Relaxed structures from a DFT study of these cases:
- Al in place of one Ta atom in the top plane of the Ta(110) surface
- Al in place of one Ta atom 2.2 Å below the Ta(110) surface
- Al in place of one Ta atom 4.6 Å below the Ta(110) surface

They can include metastable forms, forms that only their symmetry keeps from distorting, and reference structures, such as a clean host or a free molecule. Many lattices were held, and may come from another functional. Learned potentials proposed many of the starting structures, and made any amorphous part.

A slab (1 Al and 47 Ta atoms), relaxed in rev-vdW-DF2 with the first 16 atoms held:
48
Lattice="8.0841 0 0 -2.6947 7.6218 0 0 0 25.2" pbc="T T F"
Ta 4.042 0 5.5
Ta 6.737 0.953 5.5
Ta 1.347 1.906 5.5
Ta 4.042 2.858 5.5
Ta -1.347 3.811 5.5
Ta 1.347 4.764 5.5
Ta 4.042 5.716 5.5
Ta -1.347 6.669 5.5
Ta 0 0 7.834
Ta 2.695 0.953 7.834
Ta 5.389 1.906 7.834
Ta 0 2.858 7.834
Ta 2.695 3.811 7.834
Ta 5.389 4.764 7.834
Ta 0 5.716 7.834
Ta 2.695 6.669 7.834
Ta 1.345 1.907 10.149
Ta -1.345 3.81 10.149
Ta 4.041 0.001 10.154
Ta 6.735 0.95 10.152
Ta 4.042 2.859 10.157
Ta 1.35 4.767 10.152
Ta 4.044 5.716 10.154
Ta -1.347 6.67 10.157
Ta -0.002 0.013 12.506
Ta 2.705 0.947 12.483
Ta 5.402 1.908 12.506
Ta 0.001 2.859 12.51
Ta 2.684 3.811 12.506
Ta 5.381 4.771 12.483
Ta 0.003 5.706 12.506
Ta 2.695 6.67 12.491
Ta 1.367 1.893 14.794
Ta 4.043 2.859 14.812
Ta 6.718 3.825 14.795
Ta -1.347 6.67 14.812
Ta 4.04 0.003 14.853
Ta 6.739 0.955 14.87
Ta 1.347 4.763 14.87
Ta 4.046 5.715 14.852
Ta 2.644 0.99 17.069
Ta 5.3 1.874 17.066
Al 0.001 2.859 17.075
Ta 2.785 3.844 17.066
Ta 5.441 4.728 17.069
Ta 0.001 5.813 17.066
Ta 2.695 6.67 17.131
Ta 5.39 7.527 17.066

A slab (1 Al and 47 Ta atoms), relaxed in rev-vdW-DF2 with the first 16 atoms held:
48
Lattice="8.0841 0 0 -2.6947 7.6218 0 0 0 25.2" pbc="T T F"
Ta 4.042 0 5.5
Ta 6.737 0.953 5.5
Ta 1.347 1.906 5.5
Ta 4.042 2.858 5.5
Ta -1.347 3.811 5.5
Ta 1.347 4.764 5.5
Ta 4.042 5.716 5.5
Ta -1.347 6.669 5.5
Ta 0 0 7.834
Ta 2.695 0.953 7.834
Ta 5.389 1.906 7.834
Ta 0 2.858 7.834
Ta 2.695 3.811 7.834
Ta 5.389 4.764 7.834
Ta 0 5.716 7.834
Ta 2.695 6.669 7.834
Ta 1.347 1.904 10.146
Ta 6.724 3.819 10.146
Ta 4.042 5.716 10.136
Ta 1.359 7.612 10.146
Ta 6.741 0.958 10.161
Ta 4.037 2.851 10.161
Ta 1.342 4.756 10.161
Ta -1.344 6.674 10.161
Ta 0.007 0.01 12.505
Ta 2.701 0.945 12.461
Ta 5.388 1.904 12.492
Ta -0.009 2.862 12.461
Ta 2.685 3.797 12.506
Ta 5.387 4.763 12.501
Ta -0.002 5.714 12.492
Ta 2.694 6.666 12.501
Ta 4.027 0.008 14.807
Ta 6.732 0.957 14.837
Al 1.347 1.905 14.792
Ta 4.045 2.85 14.837
Ta -1.335 3.799 14.807
Ta 1.338 4.764 14.837
Ta 4.041 5.715 14.832
Ta -1.342 6.666 14.837
Ta 5.39 4.761 17.027
Ta 2.691 6.669 17.027
Ta 0.017 0.024 17.055
Ta 2.716 0.935 17.062
Ta 5.388 1.904 17.078
Ta -0.024 2.873 17.062
Ta 2.674 3.782 17.055
Ta -0.002 5.715 17.078

A slab (1 Al and 47 Ta atoms), relaxed in rev-vdW-DF2 with the first 16 atoms held:
48
Lattice="8.0841 0 0 -2.6947 7.6218 0 0 0 25.2" pbc="T T F"
Ta 4.042 0 5.5
Ta 6.737 0.953 5.5
Ta 1.347 1.906 5.5
Ta 4.042 2.858 5.5
Ta -1.347 3.811 5.5
Ta 1.347 4.764 5.5
Ta 4.042 5.716 5.5
Ta -1.347 6.669 5.5
Ta 0 0 7.834
Ta 2.695 0.953 7.834
Ta 5.389 1.906 7.834
Ta 0 2.858 7.834
Ta 2.695 3.811 7.834
Ta 5.389 4.764 7.834
Ta 0 5.716 7.834
Ta 2.695 6.669 7.834
Ta 6.742 0.948 10.13
Ta 1.347 1.904 10.145
Ta 4.036 2.861 10.13
Ta 4.041 5.715 10.145
Ta 4.044 0.003 10.153
Ta 6.733 3.806 10.153
Ta 1.35 4.76 10.166
Ta -1.351 6.67 10.166
Ta 8.067 0.01 12.482
Ta 2.672 0.955 12.481
Al 5.388 1.903 12.492
Ta 0.02 2.853 12.481
Ta 2.709 3.798 12.482
Ta 5.377 4.781 12.482
Ta -0.001 5.715 12.486
Ta 2.704 6.649 12.481
Ta 4.046 0.007 14.797
Ta 6.74 0.948 14.844
Ta 1.346 1.904 14.809
Ta 4.036 2.86 14.844
Ta 6.729 3.801 14.797
Ta 1.348 4.76 14.796
Ta 4.04 5.715 14.809
Ta -1.351 6.669 14.796
Ta 2.704 0.953 17.038
Ta -0.012 2.854 17.037
Ta 5.389 4.751 17.038
Ta 2.692 6.678 17.038
Ta 5.388 1.904 17.051
Ta 2.666 3.828 17.056
Ta -0.001 5.715 17.063
Ta -2.669 7.601 17.056
